Relaxed structures from a DFT study of Sc substituting for Al at the asymmetric 35.4° grain boundary (1 -4 1)/(-11 -4 5) (Σ27) in L12 Al3Sc

They can include metastable forms and reference structures, such as a clean host or a free molecule. Learned potentials proposed many of the starting structures, and made any amorphous part.

A form of the boundary (Al269Sc111), relaxed in r2SCAN:
380
Lattice="13.5538 0 -0.0055 -6.1608 15.6828 -0.0068 0.9003 -4.1776 31.9582" pbc="T T T"
Sc 6.777 0 0
Al 8.005 2.595 -0.005
Al -3.08 7.841 0
Sc -1.849 10.457 0.018
Al -0.625 13.069 0.003
Al -0.599 1.878 0.455
Al 0.657 4.503 0.452
Al 1.861 7.104 0.493
Al 3.071 9.728 0.52
Al 4.283 12.325 0.521
Al 5.53 14.952 0.487
Al 4.324 1.18 0.931
Sc 5.572 3.779 0.914
Al 6.787 6.392 0.916
Sc 7.998 8.997 0.966
Al -4.34 11.623 0.966
Sc -3.079 14.259 0.993
Al 9.229 0.447 1.444
Al 10.474 3.033 1.418
Al -1.824 5.648 1.444
Al -0.607 8.244 1.483
Al 0.604 10.88 1.509
Al 1.83 13.502 1.474
Sc 1.864 2.338 1.884
Sc 4.312 7.54 1.943
Al -5.55 15.424 1.931
Al 3.117 4.917 1.952
Al 5.509 10.161 1.953
Sc 6.74 12.806 1.971
Al 6.807 1.632 2.431
Al 8.031 4.191 2.431
Al 9.284 6.798 2.388
Al -3.077 9.438 2.384
Al -1.863 12.064 2.42
Al -0.606 14.709 2.401
Sc 11.698 0.874 2.835
Al -0.574 3.456 2.83
Sc 0.636 6.04 2.906
Al 4.272 13.95 2.93
Al 1.832 8.712 3.009
Sc 3.026 11.333 2.979
Al 4.359 2.685 3.34
Al 5.642 5.374 3.297
Al 3.05 0.247 3.396
Al 6.795 7.972 3.371
Al 7.981 10.613 3.364
Al -4.378 13.256 3.351
Sc 10.538 4.567 3.81
Sc 1.835 15.118 3.825
Al 9.224 2.053 3.878
Sc -0.667 9.819 3.894
Al -1.797 7.178 3.983
Al 0.582 12.516 3.978
Al 0.704 1.277 4.421
Al 1.739 3.767 4.441
Al 3.054 6.599 4.365
Al 4.264 9.131 4.404
Al 5.471 11.783 4.351
Al 6.719 14.475 4.385
Sc 9.305 8.426 4.703
Sc -1.983 13.8 4.681
Al 5.601 0.586 4.752
Al 8.141 5.802 4.83
Al -3.145 11.122 4.789
Sc 6.804 3.295 5.01
Al 12.116 2.454 5.18
Al 10.427 -0.041 5.331
Al 4.199 4.394 5.281
Al 0.605 7.566 5.402
Al 2.93 13.028 5.418
Al -0.6 5.034 5.496
Sc 5.612 6.846 5.749
Sc 7.881 12.309 5.707
Al 1.757 -0.722 5.831
Al 6.791 9.484 5.781
Sc 3.39 1.724 6.045
Al -0.878 11.708 6.048
Sc 1.503 10.276 6.064
Al 7.815 0.952 6.266
Al 10.458 6.11 6.26
Al 5.368 13.403 6.698
Sc 9.982 2.691 6.756
Sc 2.084 5.362 6.774
Sc 4.376 10.73 6.758
Al 3.291 8.075 6.895
Sc -1.624 8.853 6.9
Sc 12.75 0.221 6.978
Al 9.265 10.197 6.955
Al 8.357 7.594 7.197
Sc 0.022 14.372 7.169
Sc 0.634 2.792 7.395
Sc -3.066 12.86 7.42
Al 7.301 5.17 7.473
Al 4.853 4.008 7.668
Al 2.237 12.488 7.895
Sc 9.438 -0.626 7.963
Al 6.916 10.964 8.024
Al 1.035 7.58 8.241
Sc -1.271 5.757 8.385
Al -0.258 11.701 8.544
Sc 7.247 2.602 8.627
Sc 5.845 8.094 8.628
Al 4.774 1.063 8.719
Al 9.658 4.46 8.735
Al 7.479 13.605 8.847
Sc 2.22 -0.209 8.863
Al -2.672 10.518 9.038
Al 3.567 6.229 9.093
Sc 2.514 10.098 9.121
Al 12.038 3.016 9.312
Al 8.5 9.184 9.292
Al 1.137 4.795 9.394
Sc 4.85 12.413 9.438
Al 9.726 1.689 9.605
Al 7.122 -0.041 9.706
Al -1.438 14.097 9.815
Al -2.668 7.904 9.869
Sc -0.261 9.283 9.949
Al 5.935 4.978 10.017
Sc 3.465 3.346 10.12
Sc 8.376 6.482 10.093
Al -3.819 12.713 10.21
Sc 12.16 0.265 10.426
Al 1.001 1.887 10.35
Al 7.313 11.272 10.58
Al 4.85 9.805 10.69
Al 9.726 -1.175 10.841
Al 2.196 8.036 10.831
Sc 1.138 12.979 10.786
Al -0.229 6.686 10.932
Al 10.889 5.254 10.973
Al 8.386 3.744 11.107
Al 5.941 2.185 11.16
Al -1.363 11.565 11.238
Al 3.526 0.678 11.308
Al 1.078 -0.795 11.533
Sc 4.759 7.084 11.64
Al 7.186 8.601 11.566
Sc -3.814 10.076 11.582
Al 2.298 5.521 11.799
Al 6.004 13.406 11.823
Sc -0.196 4.045 11.889
Al 3.527 11.837 11.939
Al 10.898 2.544 11.961
Al 1.138 10.363 12.129
Sc 8.418 1.042 12.159
Al 5.985 -0.485 12.294
Al -1.399 8.874 12.424
Al 9.68 7.389 12.507
Al 4.737 4.382 12.648
Al 7.189 5.908 12.607
Sc -2.604 13.733 12.605
Al 2.281 2.857 12.794
Al -5.058 12.273 12.848
Al -0.194 1.367 12.935
Al 10.917 -0.098 13.147
Sc 6.019 10.771 13.067
Al 3.53 9.24 13.153
Al 8.452 -1.635 13.327
Al -1.408 6.203 13.445
Sc 1.048 7.708 13.358
Sc 9.664 4.723 13.538
Al -0.126 12.574 13.546
Al 7.202 3.216 13.65
Sc 4.748 1.71 13.78
Al -2.595 11.101 13.841
Al 2.286 0.228 13.95
Al 8.453 9.579 14.012
Al 5.981 8.079 14.113
Sc 13.385 -1.267 14.175
Al 3.529 6.569 14.23
Al 1.064 5.043 14.351
Al 4.745 12.926 14.364
Al -1.409 3.557 14.459
Al 9.665 2.047 14.595
Sc 2.305 11.404 14.584
Al 7.212 0.547 14.759
Al -0.148 9.919 14.772
Sc -2.629 8.416 14.935
Al 4.77 -0.939 14.97
Al 8.443 6.909 15.046
Sc 5.975 5.401 15.158
Al -3.851 13.259 15.202
Al 3.517 3.897 15.267
Sc 1.051 2.388 15.402
Al 7.23 11.764 15.412
Al 12.132 0.891 15.569
Al 4.753 10.247 15.584
Al 2.309 8.752 15.738
Sc 9.66 -0.611 15.761
Al -0.168 7.232 15.872
Al 10.917 5.743 15.973
Al 1.06 13.585 15.971
Al 8.449 4.254 16.085
Al 5.972 2.735 16.218
Sc -1.38 12.097 16.195
Al 3.528 1.239 16.372
Al -3.852 10.595 16.387
Al 1.05 -0.278 16.544
Sc 7.229 9.098 16.554
Al 4.763 7.589 16.689
Al 12.131 -1.773 16.755
Sc 2.306 6.085 16.798
Al -0.163 4.577 16.91
Sc 10.909 3.07 17.021
Al 3.51 12.425 16.986
Al 8.428 1.567 17.184
Al 1.069 10.939 17.197
Sc 5.975 0.082 17.372
Al -1.385 9.44 17.361
Al 9.689 7.93 17.498
Al 3.535 -1.44 17.592
Al 7.216 6.443 17.605
Al 4.751 4.918 17.726
Al 2.299 3.407 17.843
Sc -5.105 12.754 17.781
Al -0.173 1.908 17.944
Al 5.994 11.258 18.007
Al 10.875 0.385 18.116
Sc 3.532 9.776 18.176
Al 1.079 8.271 18.306
Al 8.406 -1.087 18.41
Sc -1.384 6.763 18.418
Al 9.688 5.284 18.511
Sc 7.232 3.778 18.598
Al -0.172 13.121 18.629
Al 4.751 2.247 18.803
Al -2.637 11.585 18.809
Sc 2.261 0.715 18.889
Al 8.474 10.119 19.021
Al 13.338 -0.787 19.108
Al 5.999 8.63 19.163
Al 1.091 5.578 19.35
Al 3.543 7.104 19.308
Sc 10.885 -2.247 19.351
Al -1.4 4.098 19.449
Al 9.679 2.612 19.532
Al 2.295 11.972 19.663
Al 7.142 1.124 19.828
Sc -0.138 10.444 19.798
Al 4.754 -0.351 20.017
Al -2.618 8.942 19.995
Al 2.276 -1.92 20.133
Sc 8.477 7.441 20.067
Al 5.983 5.965 20.157
Sc 3.521 4.402 20.316
Sc 12.094 1.41 20.374
Al 1.094 2.886 20.39
Al 7.202 12.282 20.423
Al 4.754 10.808 20.648
Al 9.644 -0.079 20.718
Al -0.106 7.742 20.849
Al 2.339 9.301 20.796
Al 8.51 4.801 21.024
Al -2.609 6.232 20.983
Al 6.084 3.45 21.125
Al -1.446 12.661 21.115
Sc 7.143 -1.493 21.17
Al 3.431 1.681 21.266
Al 0.967 0.215 21.376
Sc -3.88 11.221 21.531
Al 7.279 9.6 21.606
Al 12.099 -1.227 21.746
Sc 4.815 8.141 21.836
Sc -0.095 5.004 21.864
Al 2.346 6.508 21.939
Sc 8.541 2.203 22.007
Al 9.718 -2.611 22.141
Al 10.948 3.582 22.087
Al 1.158 11.527 22.25
Al -1.446 9.797 22.352
Sc 3.431 -0.927 22.518
Al 7.143 6.691 22.563
Al -3.757 8.47 22.644
Al -0.219 2.303 22.664
Sc 5.766 1.388 22.835
Al 10.952 0.969 22.918
Al 4.713 5.257 22.863
Al 0.801 -2.119 23.109
Sc 6.06 11.695 23.093
Al -1.377 7.026 23.221
Al 3.506 10.424 23.238
Sc 2.435 3.392 23.328
Sc 1.033 8.884 23.329
Al 8.538 -0.215 23.412
Sc 9.551 5.729 23.571
Al 7.245 3.907 23.715
Al 1.364 0.522 23.933
Sc -1.158 12.112 23.993
Al 6.043 -1.001 24.061
Al 3.428 7.478 24.288
Sc 11.347 -1.373 24.536
Al 0.98 6.316 24.483
Sc 7.646 8.694 24.561
Sc 8.258 -2.885 24.787
Al -0.077 3.892 24.759
Al -0.985 1.29 25.001
Sc -4.469 11.265 24.978
Sc 9.905 2.633 25.056
Al 4.989 3.411 25.061
Sc 3.904 0.756 25.198
Sc 6.196 6.124 25.182
Sc -1.702 8.796 25.2
Al 2.913 -1.916 25.258
Al -2.178 5.376 25.696
Al 0.465 10.534 25.69
Al 9.159 -0.222 25.909
Sc 6.777 1.21 25.893
Sc 4.89 9.762 25.911
Al 6.523 12.208 26.125
Sc 0.399 -0.823 26.249
Al 1.489 2.002 26.175
Sc 2.669 4.64 26.207
Al 5.35 -1.542 26.538
Al 8.88 6.452 26.46
Al 7.676 3.92 26.554
Al -2.147 11.528 26.625
Al 4.081 7.093 26.675
Al -3.836 9.032 26.776
Sc 1.476 8.191 26.946
Al 0.139 5.685 27.127
Al 11.425 0.364 27.167
Al 2.68 10.901 27.204
Sc 10.263 -2.314 27.275
Sc -1.025 3.06 27.253
Al 6.541 7.719 27.515
Al 7.576 10.209 27.535
Al 1.562 -2.988 27.571
Al 2.81 -0.296 27.605
Al 4.016 2.355 27.552
Al 5.226 4.887 27.591
Al 7.698 -1.03 27.978
Al 10.077 4.308 27.974
Sc 6.445 -3.632 28.131
Sc 8.948 1.668 28.062
Sc -2.258 6.92 28.146
Al -0.944 9.433 28.078
Al 12.658 -1.77 28.605
Al 0.299 0.874 28.592
Al 1.485 3.514 28.585
Al 3.921 8.802 28.616
Al 5.23 11.239 28.56
Al 2.639 6.112 28.659
Al 6.449 2.774 28.947
Al 4.008 -2.463 29.026
Sc 5.254 0.153 28.977
Sc 7.644 5.447 29.051
Al 8.854 8.03 29.126
Sc -3.418 10.612 29.121
Al 10.144 -0.577 29.536
Al 0.249 7.296 29.525
Al 1.473 9.854 29.525
Al 8.886 -3.222 29.556
Al 11.357 2.049 29.573
Al -1.004 4.689 29.569
Sc 1.54 -1.319 29.985
Al 2.771 1.325 30.003
Sc 3.968 3.947 30.013
Al 5.163 6.569 30.004
Al 7.669 11.745 30.019
Sc 6.416 9.148 30.072
Al 7.676 0.606 30.447
Al 6.45 -2.016 30.482
Al 8.888 3.243 30.473
Al 10.104 5.838 30.513
Al -2.194 8.453 30.539
Al -0.949 11.039 30.513
Sc 11.359 -2.772 30.963
Al 12.62 -0.137 30.99
Sc 0.283 2.489 30.99
Al 1.493 5.094 31.04
Sc 2.709 7.707 31.042
Al 3.957 10.306 31.025
Al 3.997 -0.838 31.435
Al 5.21 1.758 31.436
Al 2.75 -3.465 31.469
Al 6.419 4.382 31.463
Al 7.623 6.984 31.504
Al 8.88 9.608 31.501
Sc 10.129 1.029 31.938

A form of the boundary (Al275Sc113), relaxed in r2SCAN:
388
Lattice="13.5538 0 -0.0018 -6.1608 15.6828 0.0106 1.571 -1.3196 32.6006" pbc="T T T"
Sc 6.777 0 0
Al 8.004 2.608 0.022
Sc 9.235 5.224 0.003
Al -0.617 1.898 0.49
Al 0.621 4.501 0.483
Al 1.856 7.122 0.476
Al 3.077 9.733 0.488
Al 4.307 12.344 0.5
Al 5.537 14.953 0.491
Al -4.314 11.614 0.938
Al 4.326 1.163 0.956
Sc 5.532 3.763 0.961
Al 6.78 6.379 0.988
Sc 8.003 9.004 0.967
Sc -3.067 14.235 0.954
Al -0.61 8.277 1.431
Al 0.629 10.899 1.443
Al 9.223 0.44 1.484
Al 10.467 3.049 1.473
Al -1.848 5.643 1.466
Al 1.849 13.522 1.489
Sc 1.865 2.32 1.904
Al 3.088 4.937 1.908
Sc 4.318 7.553 1.936
Al 5.53 10.173 1.924
Sc 6.77 12.765 1.936
Al -5.537 15.384 1.917
Al 6.782 1.599 2.446
Al 8.009 4.171 2.41
Al 9.276 6.832 2.401
Al -3.074 9.438 2.409
Al -1.831 12.048 2.387
Al -0.586 14.672 2.419
Sc 11.72 0.84 2.861
Al -0.602 3.485 2.919
Sc 0.641 6.113 2.878
Al 1.869 8.721 2.898
Sc 3.073 11.328 2.906
Al 4.304 13.928 2.945
Al -4.322 13.199 3.325
Al 3.093 0.17 3.385
Al 4.317 2.749 3.427
Al 5.513 5.333 3.392
Al 6.757 8.043 3.399
Al 8.002 10.575 3.366
Al 9.223 2.034 3.835
Sc -0.595 9.877 3.809
Al -1.828 7.271 3.851
Sc 10.445 4.635 3.958
Al 0.602 12.475 3.957
Sc 1.862 15.143 3.998
Al 0.668 1.281 4.326
Al 1.922 3.952 4.31
Al 3.115 6.543 4.344
Al 4.356 9.191 4.402
Al 5.519 11.736 4.427
Al 6.76 14.352 4.356
Al 7.933 5.891 4.578
Sc -1.904 13.659 4.737
Al 5.525 0.603 4.757
Sc 9.236 8.415 4.821
Al -3.079 10.985 4.776
Sc 6.808 3.216 4.94
Al 11.741 2.378 5.196
Al -0.602 5.134 5.303
Al 0.613 7.715 5.275
Al 1.852 10.299 5.338
Al 3.092 12.901 5.368
Al 4.385 15.428 5.352
Al -4.343 14.78 5.642
Sc 8.041 12.119 5.686
Al 4.262 4.346 5.8
Sc 5.599 6.902 5.787
Sc 3.162 1.65 5.975
Al 6.789 9.55 5.981
Al -1.729 8.789 6.248
Al 0.518 13.952 6.24
Al 0.627 3.027 6.419
Al 10.705 6.412 6.36
Al 8.881 4.549 6.511
Al 3.229 8.194 6.643
Sc 13.067 0.322 6.811
Sc 9.179 1.833 6.822
Sc 1.854 5.692 6.782
Sc -1.098 11.545 6.799
Al 5.619 13.379 6.768
Sc 4.273 10.842 7.088
Al 8.15 7.111 7.442
Sc 11.629 3.791 7.541
Al 1.609 11.829 7.535
Sc 6.19 0.738 7.552
Al -2.13 14.57 7.579
Sc 0.831 9.079 7.761
Sc 9.484 9.934 7.834
Sc 2.904 14.52 7.827
Al 4.815 5.563 8.156
Sc -4.692 13.419 8.165
Al 2.745 3.562 8.281
Al 6.892 11.357 8.302
Sc -1.133 7.001 8.648
Al 11.106 0.874 8.717
Sc 6.04 8.522 8.696
Al 0.228 2.332 8.777
Sc 7.464 4.242 8.917
Al 9.987 5.625 8.945
Al 0.12 13.645 8.87
Al 5.078 2.693 9.247
Al -2.324 12.157 9.181
Sc 2.693 0.992 9.365
Sc 3.105 7.665 9.39
Al 1.206 5.627 9.61
Al 13.725 -0.314 9.659
Sc 5.273 13.746 9.661
Al 7.763 1.399 9.84
Al 2.786 12.319 9.847
Al 9.991 3.003 9.915
Sc 0.193 10.972 10.048
Al -1.126 4.472 10.074
Al -2.219 9.317 10.1
Al 5.181 0.038 10.301
Sc 8.803 7.823 10.295
Al 6.27 6.323 10.547
Al 5.134 10.961 10.484
Al -3.496 14.161 10.591
Sc 3.804 4.809 10.729
Al 7.639 12.66 10.672
Al 0.273 8.182 10.948
Al 1.426 3.253 10.972
Al 2.657 9.857 11.027
Al 10.029 0.265 11.093
Sc 12.451 1.824 11.136
Al 11.273 6.719 11.311
Sc 1.424 14.524 11.305
Al 8.749 5.159 11.428
Al -1.046 13.052 11.507
Al 6.326 3.666 11.583
Al 7.514 10.001 11.579
Sc -3.514 11.478 11.64
Al 3.87 2.15 11.801
Al 1.418 0.651 12.006
Sc 5.058 8.486 11.951
Al 6.344 14.809 12.121
Al 2.628 6.975 12.184
Al 3.887 13.339 12.232
Sc 0.172 5.518 12.328
Al 1.403 11.878 12.445
Sc 8.786 2.48 12.536
Al 11.223 4.021 12.472
Al -1.061 10.316 12.553
Al 6.349 1.011 12.727
Al 10.008 8.841 12.715
Sc 3.895 -0.477 12.943
Al 7.545 7.352 12.886
Al 5.107 5.83 13.084
Al -4.745 13.669 13.102
Sc 6.321 12.146 13.175
Al 2.635 4.343 13.299
Al 3.86 10.676 13.401
Al 0.166 2.841 13.472
Al 11.227 1.326 13.595
Sc 1.378 9.183 13.565
Al 8.79 -0.161 13.712
Al -1.077 7.688 13.717
Sc 10.006 6.189 13.87
Al 0.181 14.039 13.9
Al 7.556 4.676 14.027
Al -2.284 12.523 14.047
Sc 5.102 3.174 14.219
Al 8.788 11.014 14.175
Al 6.328 9.512 14.319
Al 2.636 1.677 14.404
Sc 13.718 0.174 14.547
Al 3.852 8.016 14.533
Al 1.389 6.526 14.717
Al 5.099 14.342 14.682
Sc 2.637 12.863 14.839
Al -1.075 5.027 14.88
Al 10.005 3.518 15.016
Al 0.173 11.359 15.016
Sc -2.294 9.856 15.145
Al 7.562 2.022 15.166
Al 5.108 0.522 15.344
Al 8.794 8.349 15.307
Sc 6.331 6.856 15.489
Al -3.525 14.697 15.5
Al 7.555 13.188 15.635
Al 3.87 5.349 15.68
Al 5.096 11.688 15.791
Sc 1.4 3.859 15.861
Al 12.486 2.352 16.011
Al 2.628 10.195 15.972
Sc 10.02 0.848 16.139
Al 0.165 8.697 16.148
Al 7.56 -0.65 16.301
Al -2.297 7.192 16.301
Al 8.795 5.687 16.454
Sc -1.06 13.536 16.463
Al 6.331 4.188 16.63
Al -3.526 12.031 16.591
Sc 7.559 10.524 16.741
Al 3.864 2.695 16.811
Al 5.09 9.034 16.921
Al 1.405 1.195 16.967
Al 12.484 -0.313 17.102
Sc 2.629 7.528 17.113
Al 0.166 6.034 17.294
Al 3.852 13.862 17.257
Al 1.397 12.362 17.436
Sc 11.254 4.528 17.457
Al 8.787 3.025 17.586
Al -1.045 10.865 17.586
Al 10.034 9.357 17.722
Sc 6.323 1.52 17.763
Al 3.861 0.042 17.919
Al 7.57 7.857 17.884
Al 5.108 6.368 18.068
Sc -4.758 14.21 18.055
Al 6.324 12.707 18.197
Al 2.632 4.872 18.283
Al 0.172 3.37 18.426
Sc 3.858 11.209 18.382
Al 11.243 1.86 18.555
Al 1.404 9.707 18.575
Al 8.779 0.344 18.702
Sc -1.047 8.195 18.731
Al 10.037 6.696 18.885
Al 0.17 14.545 18.89
Sc 7.582 5.2 19.036
Al -2.267 13.058 19.007
Al 8.794 11.542 19.13
Al 5.1 3.708 19.201
Al 6.325 10.041 19.303
Sc 2.639 2.237 19.427
Al 13.705 0.714 19.5
Al 3.852 8.554 19.517
Al 1.414 7.032 19.715
Sc 5.065 14.86 19.659
Al -1.048 5.543 19.886
Al 2.611 13.373 19.875
Al 10.021 4.068 20.048
Al -2.264 10.363 20.13
Sc 0.174 11.903 20.066
Al 7.557 2.506 20.156
Sc 8.788 8.865 20.273
Al 5.073 1.044 20.37
Al 6.332 7.408 20.417
Al 2.616 -0.426 20.48
Al 7.542 13.732 20.596
Sc 3.901 5.897 20.65
Al 5.09 12.233 20.8
Sc 12.474 2.906 20.961
Al 1.446 4.383 21.023
Al 2.634 10.718 21.018
Al 10.006 1.332 21.094
Al 0.211 9.225 21.174
Sc 7.536 -0.14 21.297
Al -2.314 7.665 21.291
Sc -3.491 12.559 21.465
Al -1.07 14.119 21.509
Al 6.302 4.527 21.575
Al 7.533 11.131 21.63
Al 8.687 6.201 21.653
Al 1.321 1.724 21.929
Sc 5.156 9.575 21.873
Al 12.456 0.223 22.011
Al 3.825 3.423 22.118
Al 2.69 8.061 22.054
Sc 0.157 6.561 22.307
Al 3.779 14.345 22.301
Al 11.179 5.067 22.502
Al 10.086 9.912 22.527
Sc 8.767 3.411 22.553
Al -1.031 11.381 22.687
Al 6.174 2.064 22.755
Al 1.197 12.984 22.762
Sc 3.687 0.637 22.941
Al -4.765 14.698 22.943
Al 7.753 8.756 22.991
Sc 5.855 6.719 23.211
Sc 6.267 13.392 23.237
Al 11.284 2.227 23.42
Al 3.882 11.69 23.355
Al 8.839 0.738 23.732
Al -1.027 8.759 23.656
Sc 1.496 10.142 23.684
Al 8.731 12.051 23.825
Sc 2.92 5.862 23.905
Al -2.147 13.51 23.885
Sc 10.093 7.383 23.953
Al 2.067 3.027 24.299
Al 6.215 10.822 24.321
Sc 13.652 0.965 24.437
Al 4.145 8.821 24.445
Sc 6.055 -0.136 24.775
Sc -0.525 4.45 24.768
Sc 8.129 5.305 24.84
Al 11.09 -0.186 25.022
Sc 2.77 13.646 25.05
Al 7.351 2.555 25.066
Sc -2.669 10.593 25.06
Al 0.81 7.273 25.159
Sc 4.687 3.542 25.514
Al 3.341 1.004 25.834
Sc 10.058 2.839 25.803
Sc 7.105 8.692 25.819
Sc -0.219 12.551 25.78
Sc -4.107 14.062 25.79
Al 5.731 6.19 25.958
Al 0.078 9.835 26.091
Al -1.745 7.971 26.242
Al 8.333 11.357 26.182
Al 8.442 0.432 26.362
Al 10.689 5.595 26.353
Al 2.171 4.833 26.62
Sc 5.798 12.733 26.626
Sc 3.361 7.482 26.814
Al 4.697 10.037 26.802
Sc 0.919 2.265 26.916
Al 13.303 -0.396 26.96
Al 4.574 -1.045 27.249
Al 5.868 1.482 27.234
Al 7.107 4.085 27.264
Al 8.347 6.669 27.327
Al 9.561 9.249 27.299
Al -2.781 12.006 27.405
Sc 2.152 11.168 27.662
Al 12.039 3.399 27.825
Sc -0.276 5.968 27.781
Al 3.435 13.78 27.845
Sc 10.863 0.725 27.864
Al 1.027 8.493 28.024
Al 2.2 0.032 28.245
Al 3.441 2.647 28.175
Al 4.604 5.193 28.2
Al 5.845 7.84 28.258
Al 7.037 10.431 28.292
Al 8.291 13.102 28.276
Sc 7.098 -0.759 28.604
Al 8.358 1.909 28.645
Sc -1.485 9.749 28.644
Sc 9.554 4.507 28.792
Al 10.788 7.112 28.751
Al -0.263 12.35 28.766
Al 0.958 3.808 29.236
Al 2.203 6.34 29.202
Al 3.447 9.05 29.21
Al 4.643 11.635 29.175
Al 5.867 14.214 29.217
Al 13.281 1.184 29.277
Al 4.656 0.455 29.656
Sc 5.887 3.055 29.695
Al 7.091 5.663 29.704
Sc 8.318 8.271 29.724
Al 9.562 10.899 29.683
Sc -2.76 13.543 29.74
Al 9.546 -0.289 30.183
Al 10.79 2.335 30.215
Al 12.034 4.946 30.193
Al -0.316 7.552 30.201
Al 0.951 10.212 30.191
Al 2.178 12.785 30.155
Al 14.496 -1 30.685
Sc 2.19 1.619 30.666
Al 3.43 4.21 30.678
Sc 4.642 6.83 30.666
Al 5.871 9.446 30.693
Sc 7.095 12.064 30.698
Al 7.111 0.862 31.113
Al 10.808 8.741 31.136
Al -1.507 11.335 31.129
Al -0.263 13.943 31.117
Al 8.331 3.485 31.159
Al 9.569 6.107 31.171
Sc 12.027 0.148 31.647
Sc 0.957 5.38 31.635
Al 2.18 8.005 31.614
Sc 3.427 10.621 31.64
Al 4.634 13.221 31.646
Al 13.274 2.77 31.664
Al 3.422 -0.569 32.111
Al 4.652 2.04 32.102
Al 5.882 4.651 32.114
Al 7.104 7.262 32.126
Al 8.339 9.883 32.118
Al 9.577 12.485 32.112
Al -1.509 6.522 32.601
Sc -0.275 9.16 32.598
Al 0.955 11.776 32.58
